Relaxed structures from a DFT study of these cases:
- a 2-atom W cluster on TiN(111), with a full layer of O in the places of the next N
- a single W adatom on TiN(111), with a full layer of O in the places of the next N
- a 3-atom W cluster on TiN(111), with a full layer of O in the places of the next N
- a 4-atom W cluster on TiN(111), with a full layer of O in the places of the next N
- a 5-atom W cluster on TiN(111), with a full layer of O in the places of the next N
- a 6-atom W cluster on TiN(111), with a full layer of O in the places of the next N

They can include metastable forms and reference structures, such as a clean host or a free molecule. Learned potentials proposed many of the starting structures, and made any amorphous part.

A slab (N36O24Ti48W3), relaxed in RPBE with the first 48 atoms held:
111
Lattice="10.3475 0 0 -5.1737 8.9612 0 0 0 27.7" pbc="T T F"
O 1.725 0 2
O 6.898 0 2
O -0.862 1.494 2
O 4.311 1.494 2
O 1.725 2.987 2
O 6.898 2.987 2
O -0.862 4.481 2
O 4.311 4.481 2
O -3.449 5.974 2
O 1.725 5.974 2
O -0.862 7.468 2
O 4.311 7.468 2
Ti 3.449 0 2.95
Ti 8.623 0 2.95
Ti 0.862 1.494 2.95
Ti 6.036 1.494 2.95
Ti -1.725 2.987 2.95
Ti 3.449 2.987 2.95
Ti 0.862 4.481 2.95
Ti 6.036 4.481 2.95
Ti -1.725 5.974 2.95
Ti 3.449 5.974 2.95
Ti -4.312 7.468 2.95
Ti 0.862 7.468 2.95
N 0 0 4.17
N 5.174 0 4.17
N 2.587 1.494 4.17
N 7.761 1.494 4.17
N 0 2.987 4.17
N 5.174 2.987 4.17
N -2.587 4.481 4.17
N 2.587 4.481 4.17
N 0 5.974 4.17
N 5.174 5.974 4.17
N -2.587 7.468 4.17
N 2.587 7.468 4.17
Ti 1.725 0 5.389
Ti 6.898 0 5.389
Ti -0.862 1.494 5.389
Ti 4.311 1.494 5.389
Ti 1.725 2.987 5.389
Ti 6.898 2.987 5.389
Ti -0.862 4.481 5.389
Ti 4.311 4.481 5.389
Ti -3.449 5.974 5.389
Ti 1.725 5.974 5.389
Ti -0.862 7.468 5.389
Ti 4.311 7.468 5.389
N 8.621 0.004 6.643
N 0.866 1.496 6.643
N 6.035 1.492 6.644
N -1.722 2.987 6.644
N 3.453 2.987 6.643
N 0.866 4.479 6.643
N 6.035 4.482 6.644
N -1.727 5.971 6.643
N 3.449 5.978 6.643
N 0.859 7.466 6.643
N 6.033 7.47 6.643
N -1.724 8.957 6.643
Ti -0.004 0.008 7.878
Ti 2.594 1.493 7.878
Ti 7.753 1.505 7.89
Ti 0.006 2.987 7.891
Ti 5.188 2.987 7.89
Ti 2.595 4.481 7.878
Ti 7.754 4.469 7.89
Ti -0.004 5.967 7.877
Ti 5.171 5.979 7.89
Ti -2.592 7.461 7.877
Ti 2.582 7.474 7.878
Ti -0.003 8.956 7.891
N 1.724 0 9.142
N -0.855 1.489 9.13
N 4.303 1.49 9.13
N 1.718 2.987 9.135
N 6.898 2.987 9.143
N -0.855 4.486 9.13
N 4.304 4.485 9.13
N -3.449 5.983 9.13
N 1.725 5.974 9.142
N -0.859 7.474 9.134
N 4.315 7.462 9.135
N 1.725 8.952 9.13
Ti 6.021 1.468 10.306
Ti -1.695 2.987 10.305
Ti 3.393 2.988 10.332
Ti 6.021 4.507 10.305
Ti -1.696 6.024 10.333
Ti 3.478 8.913 10.332
Ti 3.45 0.009 10.404
Ti 0.855 1.49 10.405
Ti 0.855 4.484 10.404
Ti 3.45 5.967 10.405
Ti -4.305 7.464 10.404
Ti 0.87 7.473 10.405
O -0.001 0.001 11.384
O 2.588 1.494 11.384
O 0.002 2.987 11.392
O 2.588 4.48 11.384
O -0.001 5.974 11.385
O 5.173 5.976 11.392
O -2.587 7.466 11.385
O 2.587 7.469 11.384
O -0.001 8.959 11.391
O 7.776 1.466 11.493
O 5.142 2.987 11.493
O -2.571 4.508 11.492
W 7.572 1.828 13.48
W 5.557 2.991 13.48
W 7.572 4.154 13.481

A slab (N36O24Ti48W3), relaxed in PBEsol with the first 48 atoms held:
111
Lattice="10.3475 0 0 -5.1737 8.9612 0 0 0 27.7" pbc="T T F"
O 1.725 0 2
O 6.898 0 2
O -0.862 1.494 2
O 4.311 1.494 2
O 1.725 2.987 2
O 6.898 2.987 2
O -0.862 4.481 2
O 4.311 4.481 2
O -3.449 5.974 2
O 1.725 5.974 2
O -0.862 7.468 2
O 4.311 7.468 2
Ti 3.449 0 2.95
Ti 8.623 0 2.95
Ti 0.862 1.494 2.95
Ti 6.036 1.494 2.95
Ti -1.725 2.987 2.95
Ti 3.449 2.987 2.95
Ti 0.862 4.481 2.95
Ti 6.036 4.481 2.95
Ti -1.725 5.974 2.95
Ti 3.449 5.974 2.95
Ti -4.312 7.468 2.95
Ti 0.862 7.468 2.95
N 0 0 4.17
N 5.174 0 4.17
N 2.587 1.494 4.17
N 7.761 1.494 4.17
N 0 2.987 4.17
N 5.174 2.987 4.17
N -2.587 4.481 4.17
N 2.587 4.481 4.17
N 0 5.974 4.17
N 5.174 5.974 4.17
N -2.587 7.468 4.17
N 2.587 7.468 4.17
Ti 1.725 0 5.389
Ti 6.898 0 5.389
Ti -0.862 1.494 5.389
Ti 4.311 1.494 5.389
Ti 1.725 2.987 5.389
Ti 6.898 2.987 5.389
Ti -0.862 4.481 5.389
Ti 4.311 4.481 5.389
Ti -3.449 5.974 5.389
Ti 1.725 5.974 5.389
Ti -0.862 7.468 5.389
Ti 4.311 7.468 5.389
N 8.621 0.004 6.597
N 0.865 1.496 6.596
N 6.035 1.492 6.599
N -1.723 2.987 6.599
N 3.453 2.987 6.597
N 0.865 4.479 6.596
N 6.035 4.482 6.599
N -1.726 5.971 6.597
N 3.45 5.977 6.596
N 0.86 7.467 6.596
N 6.033 7.469 6.596
N -1.724 8.958 6.596
Ti -0.002 0.007 7.801
Ti 2.593 1.492 7.801
Ti 7.755 1.503 7.815
Ti 0.006 2.987 7.813
Ti 5.185 2.987 7.815
Ti 2.593 4.482 7.801
Ti 7.755 4.471 7.815
Ti -0.002 5.968 7.801
Ti 5.171 5.98 7.813
Ti -2.592 7.463 7.801
Ti 2.582 7.473 7.801
Ti -0.003 8.956 7.814
N 1.725 0 9.033
N -0.855 1.488 9.023
N 4.303 1.49 9.023
N 1.713 2.987 9.026
N 6.898 2.987 9.04
N -0.855 4.487 9.024
N 4.303 4.484 9.023
N -3.448 5.983 9.023
N 1.725 5.974 9.033
N -0.857 7.478 9.025
N 4.317 7.458 9.026
N 1.726 8.952 9.023
Ti 6.017 1.461 10.177
Ti -1.687 2.987 10.176
Ti 3.38 2.987 10.197
Ti 6.017 4.513 10.176
Ti -1.69 6.035 10.197
Ti 3.484 8.901 10.197
Ti 3.449 0.011 10.264
Ti 0.853 1.489 10.265
Ti 0.854 4.486 10.264
Ti 3.45 5.964 10.265
Ti -4.303 7.463 10.264
Ti 0.871 7.473 10.264
O 5.173 -0.001 11.227
O 10.346 -0.001 11.216
O 2.587 1.496 11.216
O 0 2.987 11.228
O 2.587 4.479 11.216
O -0.002 5.975 11.216
O 5.174 5.974 11.228
O -2.585 7.467 11.216
O 2.589 7.469 11.216
O 7.783 1.454 11.298
O 5.128 2.987 11.298
O -2.563 4.521 11.296
W 7.566 1.837 13.237
W 5.569 2.99 13.237
W 7.565 4.143 13.237

A slab (N36O24Ti48W3), relaxed in RPBE with the first 48 atoms held:
111
Lattice="10.3475 0 0 -5.1737 8.9612 0 0 0 27.7" pbc="T T F"
O 1.725 0 2
O 6.898 0 2
O -0.862 1.494 2
O 4.311 1.494 2
O 1.725 2.987 2
O 6.898 2.987 2
O -0.862 4.481 2
O 4.311 4.481 2
O -3.449 5.974 2
O 1.725 5.974 2
O -0.862 7.468 2
O 4.311 7.468 2
Ti 3.449 0 2.95
Ti 8.623 0 2.95
Ti 0.862 1.494 2.95
Ti 6.036 1.494 2.95
Ti -1.725 2.987 2.95
Ti 3.449 2.987 2.95
Ti 0.862 4.481 2.95
Ti 6.036 4.481 2.95
Ti -1.725 5.974 2.95
Ti 3.449 5.974 2.95
Ti -4.312 7.468 2.95
Ti 0.862 7.468 2.95
N 0 0 4.17
N 5.174 0 4.17
N 2.587 1.494 4.17
N 7.761 1.494 4.17
N 0 2.987 4.17
N 5.174 2.987 4.17
N -2.587 4.481 4.17
N 2.587 4.481 4.17
N 0 5.974 4.17
N 5.174 5.974 4.17
N -2.587 7.468 4.17
N 2.587 7.468 4.17
Ti 1.725 0 5.389
Ti 6.898 0 5.389
Ti -0.862 1.494 5.389
Ti 4.311 1.494 5.389
Ti 1.725 2.987 5.389
Ti 6.898 2.987 5.389
Ti -0.862 4.481 5.389
Ti 4.311 4.481 5.389
Ti -3.449 5.974 5.389
Ti 1.725 5.974 5.389
Ti -0.862 7.468 5.389
Ti 4.311 7.468 5.389
N 3.451 0.002 6.641
N 0.86 1.489 6.641
N 6.036 1.496 6.641
N -1.722 2.988 6.643
N 3.444 2.984 6.646
N 0.861 4.473 6.648
N 6.038 4.481 6.641
N -1.722 5.975 6.641
N 3.444 5.97 6.643
N 0.861 7.471 6.644
N 6.035 7.465 6.64
N 3.445 8.96 6.643
Ti 5.175 0.008 7.884
Ti 2.574 1.486 7.898
Ti 7.756 1.494 7.889
Ti 0.002 2.971 7.9
Ti 5.166 2.989 7.866
Ti -2.588 4.484 7.879
Ti 2.584 4.475 7.882
Ti 0.005 5.968 7.867
Ti 5.163 5.97 7.876
Ti -2.591 7.467 7.875
Ti 2.584 7.456 7.88
Ti 5.166 8.952 7.874
N 1.733 0.008 9.131
N 6.887 0.006 9.125
N -0.859 1.509 9.132
N 4.314 1.486 9.135
N 1.713 2.976 9.145
N 6.895 2.992 9.138
N -0.861 4.479 9.142
N 4.305 4.483 9.131
N -3.436 5.97 9.118
N 1.723 5.968 9.139
N -0.855 7.465 9.137
N 4.303 7.458 9.124
Ti 8.616 0.054 10.29
Ti 3.445 2.951 10.326
Ti 6.051 4.466 10.344
Ti 3.453 5.98 10.346
Ti -4.265 7.479 10.288
Ti 3.448 0.008 10.421
Ti 0.853 1.473 10.4
Ti 6.024 1.516 10.407
Ti -1.715 2.985 10.422
Ti 0.852 4.464 10.374
Ti -1.701 5.973 10.417
Ti 0.858 7.477 10.37
O 5.164 0.013 11.368
O 2.581 1.474 11.383
O 7.75 1.506 11.369
O -0.01 2.968 11.385
O 5.154 3.025 11.409
O -2.576 4.487 11.362
O 0.01 5.978 11.368
O 5.278 5.999 11.443
O -2.571 7.462 11.36
O 2.575 4.42 11.522
O 2.536 7.571 11.487
O 5.105 8.818 11.519
W 4.025 7.152 12.782
W 3.6 4.853 13.31
W 2.804 6.353 14.734

A slab (N36O24Ti48W3, net moment 1 μB), relaxed in PBEsol with the first 48 atoms held:
111
Lattice="10.3475 0 0 -5.1737 8.9612 0 0 0 27.7" pbc="T T F"
O 1.725 0 2
O 6.898 0 2
O -0.862 1.494 2
O 4.311 1.494 2
O 1.725 2.987 2
O 6.898 2.987 2
O -0.862 4.481 2
O 4.311 4.481 2
O -3.449 5.974 2
O 1.725 5.974 2
O -0.862 7.468 2
O 4.311 7.468 2
Ti 3.449 0 2.95
Ti 8.623 0 2.95
Ti 0.862 1.494 2.95
Ti 6.036 1.494 2.95
Ti -1.725 2.987 2.95
Ti 3.449 2.987 2.95
Ti 0.862 4.481 2.95
Ti 6.036 4.481 2.95
Ti -1.725 5.974 2.95
Ti 3.449 5.974 2.95
Ti -4.312 7.468 2.95
Ti 0.862 7.468 2.95
N 0 0 4.17
N 5.174 0 4.17
N 2.587 1.494 4.17
N 7.761 1.494 4.17
N 0 2.987 4.17
N 5.174 2.987 4.17
N -2.587 4.481 4.17
N 2.587 4.481 4.17
N 0 5.974 4.17
N 5.174 5.974 4.17
N -2.587 7.468 4.17
N 2.587 7.468 4.17
Ti 1.725 0 5.389
Ti 6.898 0 5.389
Ti -0.862 1.494 5.389
Ti 4.311 1.494 5.389
Ti 1.725 2.987 5.389
Ti 6.898 2.987 5.389
Ti -0.862 4.481 5.389
Ti 4.311 4.481 5.389
Ti -3.449 5.974 5.389
Ti 1.725 5.974 5.389
Ti -0.862 7.468 5.389
Ti 4.311 7.468 5.389
N 8.621 0.005 6.598
N 0.865 1.485 6.599
N 6.038 1.502 6.598
N -1.722 2.988 6.601
N 3.448 2.983 6.598
N 0.86 4.475 6.6
N 6.036 4.486 6.598
N -1.727 5.974 6.596
N 3.45 5.974 6.594
N 0.859 7.474 6.6
N 6.035 7.462 6.598
N -1.723 8.96 6.601
Ti 5.181 0.014 7.811
Ti 2.587 1.498 7.821
Ti 7.76 1.491 7.821
Ti 0.007 2.973 7.811
Ti 5.167 3.004 7.817
Ti 2.588 4.48 7.782
Ti 7.758 4.481 7.808
Ti -0.002 5.974 7.786
Ti 5.159 5.975 7.814
Ti -2.59 7.468 7.806
Ti 2.588 7.468 7.782
Ti 5.167 8.945 7.816
N 6.877 0.014 9.018
N -0.855 1.511 9.019
N 4.318 1.476 9.02
N 1.703 2.973 9.017
N 6.9 2.992 9.033
N -0.853 4.482 9.03
N 4.303 4.481 9.015
N -3.425 5.974 9.013
N 1.718 5.975 9.03
N -0.853 7.466 9.03
N 4.303 7.468 9.014
N -3.449 8.955 9.034
Ti 8.585 0.065 10.15
Ti 3.413 2.922 10.15
Ti 3.414 5.976 10.143
Ti 0.844 4.451 10.25
Ti 6.092 4.494 10.186
Ti -4.259 7.448 10.188
Ti 3.448 0.004 10.277
Ti 0.837 1.446 10.278
Ti 6.012 1.541 10.276
Ti 8.624 2.982 10.276
Ti -1.692 5.974 10.284
Ti 0.844 7.497 10.253
O 5.165 0.017 11.203
O 2.582 1.481 11.205
O 7.756 1.505 11.205
O -0.008 2.968 11.203
O -2.538 4.476 11.192
O 0.017 5.974 11.191
O -2.539 7.472 11.192
O 5.165 3.015 11.383
O 2.523 4.404 11.354
O 2.524 7.543 11.354
O 5.164 8.933 11.385
O 5.666 5.973 11.741
W 4.211 4.66 12.312
W 4.215 7.288 12.308
W 3.793 5.968 14.213

A slab (N36O24Ti48W4, net moment 1 μB), relaxed in r2SCAN+rVV10 with the first 48 atoms held:
112
Lattice="10.3475 0 0 -5.1737 8.9612 0 0 0 27.7" pbc="T T F"
O 1.725 0 2
O 6.898 0 2
O -0.862 1.494 2
O 4.311 1.494 2
O 1.725 2.987 2
O 6.898 2.987 2
O -0.862 4.481 2
O 4.311 4.481 2
O -3.449 5.974 2
O 1.725 5.974 2
O -0.862 7.468 2
O 4.311 7.468 2
Ti 3.449 0 2.95
Ti 8.623 0 2.95
Ti 0.862 1.494 2.95
Ti 6.036 1.494 2.95
Ti -1.725 2.987 2.95
Ti 3.449 2.987 2.95
Ti 0.862 4.481 2.95
Ti 6.036 4.481 2.95
Ti -1.725 5.974 2.95
Ti 3.449 5.974 2.95
Ti -4.312 7.468 2.95
Ti 0.862 7.468 2.95
N 0 0 4.17
N 5.174 0 4.17
N 2.587 1.494 4.17
N 7.761 1.494 4.17
N 0 2.987 4.17
N 5.174 2.987 4.17
N -2.587 4.481 4.17
N 2.587 4.481 4.17
N 0 5.974 4.17
N 5.174 5.974 4.17
N -2.587 7.468 4.17
N 2.587 7.468 4.17
Ti 1.725 0 5.389
Ti 6.898 0 5.389
Ti -0.862 1.494 5.389
Ti 4.311 1.494 5.389
Ti 1.725 2.987 5.389
Ti 6.898 2.987 5.389
Ti -0.862 4.481 5.389
Ti 4.311 4.481 5.389
Ti -3.449 5.974 5.389
Ti 1.725 5.974 5.389
Ti -0.862 7.468 5.389
Ti 4.311 7.468 5.389
N 3.452 0.004 6.611
N 0.859 1.488 6.611
N 6.041 1.498 6.609
N -1.723 2.992 6.611
N 3.449 2.988 6.614
N 0.863 4.481 6.614
N 6.035 4.487 6.612
N -1.724 5.981 6.609
N 3.446 5.969 6.615
N 0.868 7.469 6.612
N 6.029 7.465 6.614
N 3.45 8.953 6.614
Ti 0 -0.001 7.838
Ti 5.182 0.006 7.815
Ti 2.575 1.502 7.835
Ti 7.778 1.491 7.824
Ti 0.013 2.98 7.835
Ti 5.18 2.992 7.834
Ti -2.585 4.491 7.816
Ti 2.581 4.47 7.847
Ti 0.002 5.981 7.835
Ti -2.598 7.481 7.824
Ti 5.161 5.978 7.852
Ti 2.596 7.456 7.854
N 4.324 1.49 9.047
N -0.872 4.489 9.047
N 9.479 1.487 9.058
N 1.727 2.991 9.066
N 6.875 2.989 9.052
N 4.318 4.491 9.07
N 1.731 5.986 9.069
N 6.899 5.971 9.07
N -0.849 7.449 9.052
N 4.316 7.474 9.084
N -3.451 8.953 9.058
N 1.721 8.96 9.07
Ti 0.858 1.487 10.173
Ti 3.488 2.992 10.22
Ti 8.546 2.985 10.212
Ti 0.846 4.52 10.213
Ti -1.689 8.895 10.213
Ti 6.037 1.484 10.325
Ti 6.021 4.482 10.324
Ti -1.734 5.971 10.325
Ti 3.467 6.006 10.285
Ti 6.047 7.434 10.282
Ti 0.871 7.456 10.325
Ti 3.416 8.954 10.281
O 5.171 0.004 11.254
O 2.676 1.441 11.283
O 7.76 1.509 11.251
O -0.092 3.04 11.282
O 5.184 2.975 11.26
O -2.581 4.48 11.256
O -0.015 5.977 11.26
O 5.175 5.971 11.281
O -2.573 7.475 11.251
O 2.584 7.467 11.282
O 2.565 4.437 11.444
O 0.022 0.038 11.455
W 2.422 1.589 13.245
W 0.132 2.905 13.247
W 0.308 0.568 13.365
W 2.246 3.932 13.357

A slab (N36O24Ti48W4), relaxed in r2SCAN+rVV10 with the first 48 atoms held:
112
Lattice="10.3475 0 0 -5.1737 8.9612 0 0 0 27.7" pbc="T T F"
O 1.725 0 2
O 6.898 0 2
O -0.862 1.494 2
O 4.311 1.494 2
O 1.725 2.987 2
O 6.898 2.987 2
O -0.862 4.481 2
O 4.311 4.481 2
O -3.449 5.974 2
O 1.725 5.974 2
O -0.862 7.468 2
O 4.311 7.468 2
Ti 3.449 0 2.95
Ti 8.623 0 2.95
Ti 0.862 1.494 2.95
Ti 6.036 1.494 2.95
Ti -1.725 2.987 2.95
Ti 3.449 2.987 2.95
Ti 0.862 4.481 2.95
Ti 6.036 4.481 2.95
Ti -1.725 5.974 2.95
Ti 3.449 5.974 2.95
Ti -4.312 7.468 2.95
Ti 0.862 7.468 2.95
N 0 0 4.17
N 5.174 0 4.17
N 2.587 1.494 4.17
N 7.761 1.494 4.17
N 0 2.987 4.17
N 5.174 2.987 4.17
N -2.587 4.481 4.17
N 2.587 4.481 4.17
N 0 5.974 4.17
N 5.174 5.974 4.17
N -2.587 7.468 4.17
N 2.587 7.468 4.17
Ti 1.725 0 5.389
Ti 6.898 0 5.389
Ti -0.862 1.494 5.389
Ti 4.311 1.494 5.389
Ti 1.725 2.987 5.389
Ti 6.898 2.987 5.389
Ti -0.862 4.481 5.389
Ti 4.311 4.481 5.389
Ti -3.449 5.974 5.389
Ti 1.725 5.974 5.389
Ti -0.862 7.468 5.389
Ti 4.311 7.468 5.389
N 3.454 0.009 6.607
N 0.859 1.492 6.613
N 6.037 1.491 6.609
N 3.446 2.987 6.608
N 8.624 2.978 6.609
N 0.863 4.474 6.62
N 6.037 4.483 6.606
N -1.708 5.981 6.6
N 3.441 5.971 6.609
N -4.314 7.485 6.6
N 0.863 7.464 6.613
N 3.443 8.959 6.62
Ti 5.188 0.003 7.835
Ti 10.331 0.012 7.848
Ti 2.582 1.508 7.835
Ti 7.752 1.496 7.835
Ti -0.014 2.969 7.841
Ti 5.168 2.978 7.814
Ti -2.565 4.486 7.775
Ti 2.593 4.474 7.835
Ti 0.019 5.966 7.848
Ti 5.168 5.996 7.775
Ti 2.578 7.447 7.841
Ti -2.591 7.46 7.818
N 4.305 1.483 9.036
N 6.903 2.984 9.038
N 4.307 4.483 9.038
N -3.416 6.032 9.006
N -0.845 7.427 9.031
N -3.493 8.956 9.031
N 6.878 0.012 9.099
N 9.462 1.496 9.085
N 1.745 2.976 9.099
N -0.85 4.477 9.071
N 1.737 5.956 9.085
N 4.302 7.477 9.071
Ti 6.111 4.609 10.094
Ti -1.776 8.872 10.118
Ti 8.581 0.025 10.308
Ti 0.819 1.491 10.294
Ti 5.933 1.481 10.325
Ti 3.49 2.892 10.325
Ti -1.706 3.006 10.286
Ti 0.905 4.458 10.308
Ti -1.685 5.965 10.332
Ti 3.456 5.999 10.285
Ti 0.882 7.428 10.296
Ti 6.008 7.497 10.335
O 5.336 3.268 11.194
O -2.594 4.494 11.241
O 5.189 5.975 11.241
O -2.601 7.443 11.232
O -0.012 2.976 11.265
O 0.002 5.944 11.261
O 2.583 7.453 11.265
O 5.147 8.948 11.261
O 2.483 1.361 11.389
O 7.643 1.603 11.412
O 2.74 4.433 11.412
O -0.063 8.805 11.389
W 4.098 1.124 12.546
W 6.25 2.518 13.02
W 4.228 3.685 13.02
W 4.649 2.078 14.761

A slab (N36O24Ti48W4, net moment 0.6 μB), relaxed in r2SCAN+rVV10 with the first 48 atoms held:
112
Lattice="10.3475 0 0 -5.1737 8.9612 0 0 0 27.7" pbc="T T F"
O 1.725 0 2
O 6.898 0 2
O -0.862 1.494 2
O 4.311 1.494 2
O 1.725 2.987 2
O 6.898 2.987 2
O -0.862 4.481 2
O 4.311 4.481 2
O -3.449 5.974 2
O 1.725 5.974 2
O -0.862 7.468 2
O 4.311 7.468 2
Ti 3.449 0 2.95
Ti 8.623 0 2.95
Ti 0.862 1.494 2.95
Ti 6.036 1.494 2.95
Ti -1.725 2.987 2.95
Ti 3.449 2.987 2.95
Ti 0.862 4.481 2.95
Ti 6.036 4.481 2.95
Ti -1.725 5.974 2.95
Ti 3.449 5.974 2.95
Ti -4.312 7.468 2.95
Ti 0.862 7.468 2.95
N 0 0 4.17
N 5.174 0 4.17
N 2.587 1.494 4.17
N 7.761 1.494 4.17
N 0 2.987 4.17
N 5.174 2.987 4.17
N -2.587 4.481 4.17
N 2.587 4.481 4.17
N 0 5.974 4.17
N 5.174 5.974 4.17
N -2.587 7.468 4.17
N 2.587 7.468 4.17
Ti 1.725 0 5.389
Ti 6.898 0 5.389
Ti -0.862 1.494 5.389
Ti 4.311 1.494 5.389
Ti 1.725 2.987 5.389
Ti 6.898 2.987 5.389
Ti -0.862 4.481 5.389
Ti 4.311 4.481 5.389
Ti -3.449 5.974 5.389
Ti 1.725 5.974 5.389
Ti -0.862 7.468 5.389
Ti 4.311 7.468 5.389
N 8.617 0.002 6.603
N 0.865 1.498 6.607
N 6.032 1.492 6.62
N 3.459 2.986 6.61
N 8.611 2.992 6.616
N 0.856 4.489 6.61
N 6.036 4.475 6.613
N -1.724 5.971 6.621
N 3.45 5.976 6.607
N -4.307 7.463 6.604
N 0.857 7.465 6.613
N -1.715 8.953 6.617
Ti 2.595 1.487 7.803
Ti 7.761 1.483 7.831
Ti -0.01 2.994 7.801
Ti 2.581 4.47 7.825
Ti 5.183 5.974 7.825
Ti -2.598 7.463 7.835
Ti 2.583 7.476 7.825
Ti 5.169 8.953 7.8
Ti 5.185 2.984 7.856
Ti 7.745 4.487 7.871
Ti -0.008 5.984 7.856
Ti 0.013 8.951 7.872
N 1.741 0.008 9.033
N -0.864 1.514 9.028
N 1.745 3.023 9.037
N 4.324 4.45 9.049
N 1.693 5.97 9.049
N 4.308 7.457 9.022
N 4.319 1.494 9.087
N 6.904 2.974 9.096
N -0.866 4.489 9.086
N 6.9 5.965 9.078
N -0.876 7.466 9.097
N 1.714 8.958 9.075
Ti 3.41 5.906 10.149
Ti 0.91 1.576 10.156
Ti 6.042 7.45 10.168
Ti 3.43 8.957 10.155
Ti 3.482 0.011 10.311
Ti 6.058 1.49 10.321
Ti -1.731 3.019 10.31
Ti 3.473 2.972 10.339
Ti 0.839 4.494 10.34
Ti 6.034 4.476 10.315
Ti -1.737 5.991 10.321
Ti 0.86 7.464 10.316
O 0.071 0.152 11.177
O 2.584 4.474 11.246
O 2.563 1.485 11.263
O 0.006 2.968 11.257
O 5.17 2.982 11.277
O 7.749 4.478 11.278
O 0 5.969 11.277
O 0.005 8.949 11.279
O 7.92 1.426 11.43
O 5.083 5.955 11.366
O 2.629 7.388 11.364
O -2.717 7.567 11.427
W 4.106 7.09 12.823
W 9.338 0.595 13.054
W -4.11 8.413 13.06
W 4.762 8.135 14.936

A slab (N36O24Ti48W4, net moment 0.9 μB), relaxed in RPBE with the first 48 atoms held:
112
Lattice="10.3475 0 0 -5.1737 8.9612 0 0 0 27.7" pbc="T T F"
O 1.725 0 2
O 6.898 0 2
O -0.862 1.494 2
O 4.311 1.494 2
O 1.725 2.987 2
O 6.898 2.987 2
O -0.862 4.481 2
O 4.311 4.481 2
O -3.449 5.974 2
O 1.725 5.974 2
O -0.862 7.468 2
O 4.311 7.468 2
Ti 3.449 0 2.95
Ti 8.623 0 2.95
Ti 0.862 1.494 2.95
Ti 6.036 1.494 2.95
Ti -1.725 2.987 2.95
Ti 3.449 2.987 2.95
Ti 0.862 4.481 2.95
Ti 6.036 4.481 2.95
Ti -1.725 5.974 2.95
Ti 3.449 5.974 2.95
Ti -4.312 7.468 2.95
Ti 0.862 7.468 2.95
N 0 0 4.17
N 5.174 0 4.17
N 2.587 1.494 4.17
N 7.761 1.494 4.17
N 0 2.987 4.17
N 5.174 2.987 4.17
N -2.587 4.481 4.17
N 2.587 4.481 4.17
N 0 5.974 4.17
N 5.174 5.974 4.17
N -2.587 7.468 4.17
N 2.587 7.468 4.17
Ti 1.725 0 5.389
Ti 6.898 0 5.389
Ti -0.862 1.494 5.389
Ti 4.311 1.494 5.389
Ti 1.725 2.987 5.389
Ti 6.898 2.987 5.389
Ti -0.862 4.481 5.389
Ti 4.311 4.481 5.389
Ti -3.449 5.974 5.389
Ti 1.725 5.974 5.389
Ti -0.862 7.468 5.389
Ti 4.311 7.468 5.389
N 3.452 0.004 6.643
N 0.86 1.489 6.643
N 6.041 1.497 6.642
N -1.722 2.991 6.643
N 3.449 2.988 6.646
N 0.863 4.481 6.646
N 6.035 4.485 6.646
N -1.724 5.981 6.642
N 3.446 5.969 6.647
N 0.867 7.469 6.645
N 6.029 7.465 6.646
N 3.45 8.954 6.646
Ti 0 0 7.888
Ti 5.179 0.006 7.87
Ti 2.577 1.504 7.889
Ti 7.78 1.491 7.883
Ti 0.013 2.983 7.89
Ti 5.178 2.989 7.889
Ti -2.583 4.488 7.87
Ti 2.581 4.471 7.899
Ti 0.001 5.979 7.89
Ti 5.162 5.979 7.903
Ti -2.598 7.484 7.883
Ti 2.596 7.457 7.906
N 6.897 -0.001 9.143
N 4.322 1.492 9.123
N 9.479 1.487 9.131
N 1.726 2.989 9.141
N 6.88 2.99 9.127
N -0.869 4.489 9.124
N 4.316 4.489 9.142
N -3.449 5.973 9.143
N 1.73 5.983 9.142
N -0.851 7.454 9.127
N -3.452 8.953 9.13
N 4.313 7.469 9.158
Ti 0.853 1.478 10.256
Ti 3.482 2.992 10.319
Ti 8.555 2.986 10.309
Ti 0.848 4.515 10.313
Ti -1.692 8.904 10.308
Ti 6.038 1.486 10.414
Ti 6.023 4.482 10.411
Ti -1.731 5.973 10.415
Ti 3.465 6.002 10.378
Ti 6.047 7.432 10.376
Ti 0.871 7.458 10.412
Ti 3.416 8.954 10.375
O 5.172 0.005 11.382
O 2.652 1.453 11.44
O 7.756 1.507 11.376
O -0.073 3.027 11.441
O 5.185 2.978 11.384
O -2.582 4.482 11.382
O -0.013 5.98 11.385
O 5.175 5.971 11.404
O -2.573 7.471 11.375
O 2.585 7.467 11.404
O 0.033 0.054 11.615
O 2.568 4.439 11.597
W 2.447 1.585 13.428
W 0.138 2.914 13.429
W 2.269 3.942 13.537
W 0.317 0.558 13.554
